Relaxed surfaces of Ag2ZnSiS4 (Pc)

Miller indices refer to the conventional cell with roughly a = 6.4 Å, b = 6.6 Å, c = 10.1 Å, beta = 128.9°. A slab's termination, or an adsorbate's site, needn't be the most stable one. Unless it was free, the lattice is the bulk crystal's, which may come from another functional.

A (011) slab (12 Ag, 24 S, 6 Si and 6 Zn atoms), relaxed in r2SCAN+rVV10 with the first 16 atoms held:
48
Lattice="6.4046 0 0 -0.0658 10.22 0 0 0 28.4898" pbc="T T F"
Ag 3.234 4.604 12.218
S 0.711 4.675 12.379
Zn 0.045 2.474 12.628
S 4.125 2.277 12.768
Zn 3.214 8.113 13.268
S 0.89 7.938 13.435
Si 0.05 6.036 13.883
S 4.33 6.184 13.897
S 1.161 1.492 14.403
Si 3.285 1.477 14.551
S 3.842 9.684 14.893
Ag 6.324 9.604 15.131
Ag 3.155 5.071 15.83
S 0.673 5.319 15.795
S 3.946 2.697 16.172
Ag 0.064 2.842 16.272
S 0.594 0.559 7.26
S 4.092 8.201 7.687
Ag 2.955 0.153 7.863
S 0.862 3.83 8.221
Zn 6.17 8.919 8.272
S 4.313 2.114 8.589
Si 0.061 1.953 8.788
Zn 2.967 3.891 8.984
S 1.113 7.445 9.328
Si 3.234 7.602 9.537
S 3.934 5.629 9.996
Ag 0.004 5.305 10.104
Ag 3.172 1.131 10.72
S 0.635 1.194 10.698
S 3.849 8.886 11.114
Ag -0.013 8.822 11.235
Ag 3.249 8.679 17.346
S 0.731 8.756 17.338
S 4.129 6.342 17.811
Zn 0.049 6.585 17.763
S 1.061 1.791 18.301
Zn 3.37 2.038 18.376
S 4.487 0.089 18.891
Si 0.157 10.139 18.908
Ag 6.247 3.603 19.444
S 1.144 5.689 19.571
Si 3.308 5.566 19.67
S 3.878 3.541 20.009
Ag 3.137 8.765 20.429
Ag 6.014 7.574 20.837
S 0.846 9.668 20.81
S 3.87 6.605 21.396

A (10-2) slab (12 Ag, 24 S, 6 Si and 6 Zn atoms), relaxed in r2SCAN+rVV10 with the first 16 atoms held:
48
Lattice="6.5072 0 0 0 10.1967 0 0 0 28.3077" pbc="T T F"
S 5.208 0.585 12.15
S 1.299 5.683 12.15
Zn 2.042 3.516 12.486
Zn 4.465 8.615 12.486
S 4.296 3.778 13.083
S 2.212 8.876 13.083
Si 5.313 2.015 13.725
Si 1.194 7.113 13.725
S 0.833 2.505 14.178
S 5.674 7.603 14.178
Ag 2.08 0.42 14.866
Ag 4.427 5.518 14.866
S 4.448 1.194 15.486
S 2.059 6.292 15.486
Ag 1.002 4.069 16.158
Ag 5.505 9.167 16.158
S 1.241 1.604 7.183
S 5.267 6.703 7.183
S 2.138 4.792 8.002
S 4.369 9.89 8.002
Zn 4.403 4.883 8.144
Zn 2.104 9.981 8.144
Si 1.231 3.006 8.712
Si 5.276 8.104 8.712
S 5.693 3.44 9.323
S 0.814 8.538 9.323
Ag 4.419 1.323 9.833
Ag 2.088 6.421 9.833
S 2.11 2.253 10.552
S 4.397 7.351 10.552
Ag 0.987 0.07 11.115
Ag 5.52 5.168 11.115
S 5.194 4.675 17.172
S 1.313 9.773 17.172
Zn 4.466 2.469 17.385
Zn 2.041 7.567 17.385
S 2.188 2.754 18.028
S 4.319 7.853 18.028
Si 1.23 0.993 18.769
Si 5.277 6.091 18.769
S 5.637 1.379 19.155
S 0.87 6.478 19.155
Ag 2.488 4.546 19.65
Ag 4.019 9.644 19.65
Ag 5.294 3.407 20.322
Ag 1.214 8.506 20.322
S 2.024 0.514 20.683
S 4.483 5.613 20.683

A (100) slab (12 Ag, 24 S, 6 Si and 6 Zn atoms), relaxed in r2SCAN+rVV10 with the first 16 atoms held:
48
Lattice="6.5072 0 0 0 10.1136 0 0 0 28.4583" pbc="T T F"
Ag 5.505 1.049 12.191
Ag 1.002 6.106 12.191
S 1.299 0.246 12.952
S 5.208 5.303 12.952
Ag 2.08 2.61 13.345
Ag 4.427 7.667 13.345
S 4.448 2.162 14.23
S 2.059 7.219 14.23
Si 5.313 4.053 14.673
Si 1.194 9.11 14.673
S 0.833 3.71 15.246
S 5.674 8.767 15.246
Zn 4.465 0.517 15.89
Zn 2.042 5.574 15.89
S 4.296 5.043 16.268
S 2.212 10.099 16.268
S 1.531 3.859 7.661
S 4.976 8.916 7.661
Ag 5.98 5.032 7.955
Ag 0.527 10.089 7.955
Ag 4.601 1.073 8.736
Ag 1.906 6.13 8.736
S 2.17 1.038 9.287
S 4.337 6.095 9.287
Si 1.288 2.973 9.58
Si 5.219 8.03 9.58
S 5.745 2.662 10.178
S 0.762 7.719 10.178
Zn 4.474 4.448 10.995
Zn 2.033 9.505 10.995
S 2.207 3.963 11.223
S 4.301 9.02 11.223
Ag 0.942 2.028 17.179
Ag 5.566 7.085 17.179
S 5.141 1.379 17.908
S 1.366 6.435 17.908
Ag 4.601 3.807 18.555
Ag 1.906 8.864 18.555
S 2.113 3.316 18.985
S 4.394 8.373 18.985
Si 5.22 0.133 19.693
Si 1.287 5.189 19.693
Zn 2.173 1.438 20.292
Zn 4.334 6.495 20.292
S 5.837 4.814 20.436
S 0.671 9.871 20.436
S 4.15 0.984 21.251
S 2.357 6.041 21.251

A (010) slab (8 Ag, 16 S, 4 Si and 4 Zn atoms), relaxed in r2SCAN+rVV10:
32
Lattice="6.4046 0 0 -0.0658 7.8807 0 0 0 25.3303" pbc="T T F"
S 3.709 6.211 6.991
S 4.067 1.818 7.279
Ag 5.964 5.877 7.844
S 1.106 0.063 7.906
Zn 6.176 1.875 8.047
Si 3.268 0.016 8.117
Ag 3.336 4.075 8.298
S 0.75 3.846 8.637
S 3.817 7.853 10.199
Ag 0.029 0.004 10.261
Si 0.03 4.003 10.65
S 4.304 4.088 10.705
Zn 3.197 5.992 11.42
Ag 3.115 2 11.478
S 0.856 5.781 11.476
S 0.627 2.202 11.639
S 3.796 6.142 13.691
S 4.091 1.84 13.855
Zn 0.028 2.052 13.911
Ag 6.284 5.94 13.853
S 1.134 0.148 14.626
Si 3.266 0.063 14.68
S 0.648 3.913 15.131
Ag 3.199 3.944 15.07
S 3.92 7.787 16.693
Ag 0.166 0.134 17.032
Si 0.033 3.956 17.213
Zn 2.941 5.815 17.284
S 4.276 4.003 17.424
Ag 2.794 1.936 17.486
S 0.832 5.759 18.051
S 0.54 2.271 18.339

A (011) slab (24 Ag, 48 S, 12 Si and 12 Zn atoms), relaxed in r2SCAN+rVV10 with the first 40 atoms held:
96
Lattice="10.2202 0 0 0.0825 12.809 0 0 0 29.4531" pbc="T T F"
Ag 4.625 3.141 12.218
Ag 4.666 9.546 12.218
S 4.712 5.663 12.379
S 4.753 12.068 12.379
Zn 2.515 6.344 12.628
Zn 2.556 12.748 12.628
S 2.292 2.265 12.768
S 2.333 8.669 12.768
Zn 8.134 3.138 13.268
Zn 8.175 9.542 13.268
S 7.973 5.463 13.435
S 8.015 11.868 13.435
S 6.198 2.035 13.897
Si 6.077 6.315 13.883
S 6.239 8.439 13.897
Si 6.118 12.72 13.883
S 1.526 5.234 14.403
S 1.567 11.639 14.403
Si 1.498 3.11 14.551
Si 1.539 9.514 14.551
S 9.701 2.5 14.893
S 9.742 8.905 14.893
Ag 9.604 0.018 15.131
Ag 9.645 6.423 15.131
Ag 5.092 3.217 15.83
S 5.356 5.698 15.795
Ag 5.133 9.621 15.83
S 5.397 12.102 15.795
S 2.713 2.441 16.172
S 2.754 8.845 16.172
Ag 2.883 6.322 16.272
Ag 2.924 12.727 16.272
Ag 8.768 3.115 17.235
Ag 8.809 9.519 17.235
S 8.855 5.637 17.396
S 8.896 12.041 17.396
Zn 6.658 6.317 17.645
Zn 6.699 12.721 17.645
S 6.435 2.238 17.786
S 6.476 8.642 17.786
S 0.572 5.71 7.309
S 0.63 12.007 7.345
S 8.202 2.166 7.737
S 8.319 8.715 7.727
Ag 0.156 3.356 7.846
Zn 8.933 0.044 8.246
Zn 8.948 6.635 8.217
S 3.848 5.52 8.258
S 3.89 11.848 8.268
S 2.111 2.016 8.626
S 1.963 8.48 8.555
Si 1.967 6.355 8.794
Si 1.994 12.648 8.773
Zn 3.875 3.39 8.939
Zn 3.824 9.686 8.906
S 7.518 5.214 9.339
S 7.529 11.63 9.438
Si 7.611 3.091 9.547
Si 7.643 9.492 9.527
S 5.614 2.434 10.005
S 5.625 8.844 9.993
Ag 5.399 6.371 10.07
Ag 5.372 12.772 10.053
Ag 1.112 9.6 10.649
Ag 1.126 3.203 10.68
S 1.251 5.73 10.739
S 1.3 12.125 10.756
S 8.885 2.479 11.156
Ag 8.928 6.331 11.192
S 8.893 8.87 11.164
Ag 9.023 12.731 11.222
Zn 2.058 9.376 18.246
Zn 2.127 3.061 18.339
S 1.911 11.752 18.301
S 1.858 5.38 18.362
S 0.149 1.977 18.927
Si 10.291 12.673 18.895
Si 10.205 6.211 18.967
S 0.135 8.369 18.966
Ag 3.646 0.168 19.428
S 5.791 5.223 19.532
Ag 3.7 6.509 19.518
S 5.807 11.638 19.52
Si 5.677 3.046 19.64
Si 5.712 9.482 19.628
S 3.633 2.529 19.996
S 3.619 8.939 19.959
Ag 8.855 3.332 20.424
Ag 8.855 9.745 20.49
Ag 7.5 0.157 20.81
Ag 7.555 6.68 20.819
S 9.751 5.588 20.899
Ag 1.837 10.565 20.851
S 9.934 11.983 20.886
S 6.749 2.436 21.342
S 6.704 8.909 21.375

A (010) slab (12 Ag, 24 S, 6 Si and 6 Zn atoms), relaxed in r2SCAN+rVV10 with the first 16 atoms held:
48
Lattice="6.4046 0 0 -0.0658 7.8807 0 0 0 31.8375" pbc="T T F"
S 3.776 6.147 13.707
Ag 6.259 5.934 13.839
S 4.059 1.788 13.86
Zn 6.384 2.03 13.876
S 1.095 0.142 14.62
Si 3.22 0.037 14.725
Ag 3.168 3.933 14.917
S 0.645 3.885 15.086
S 3.815 7.826 16.752
Ag 6.337 7.874 16.921
Si -0.016 3.977 17.113
S 4.264 4.082 17.218
Ag 3.089 1.993 17.999
S 0.824 5.729 17.978
Zn 3.148 5.97 17.961
S 0.607 2.207 18.13
S 3.682 6.204 6.995
S 4.041 1.816 7.281
Ag 5.942 5.874 7.834
S 1.082 0.059 7.897
Zn 6.154 1.871 8.041
Si 3.243 0.011 8.117
Ag 3.314 4.07 8.313
S 0.724 3.843 8.634
S 3.79 7.856 10.199
Ag 6.338 7.865 10.246
Si 0.006 4 10.647
S 4.279 4.093 10.72
Zn 3.18 6.005 11.437
Ag 3.091 2.003 11.489
S 0.838 5.775 11.473
S 0.601 2.191 11.622
S 3.771 6.132 20.216
Ag 6.261 5.943 20.348
S 4.073 1.834 20.365
Zn 0.011 2.065 20.401
S 1.11 0.152 21.117
Si 3.241 0.06 21.19
S 0.62 3.916 21.639
Ag 3.169 3.925 21.592
S 3.893 7.784 23.204
Ag 0.144 0.13 23.524
Si 0.008 3.952 23.72
Zn 2.918 5.811 23.797
S 4.252 3.999 23.941
Ag 2.772 1.934 24.003
S 0.806 5.756 24.557
S 0.513 2.263 24.843
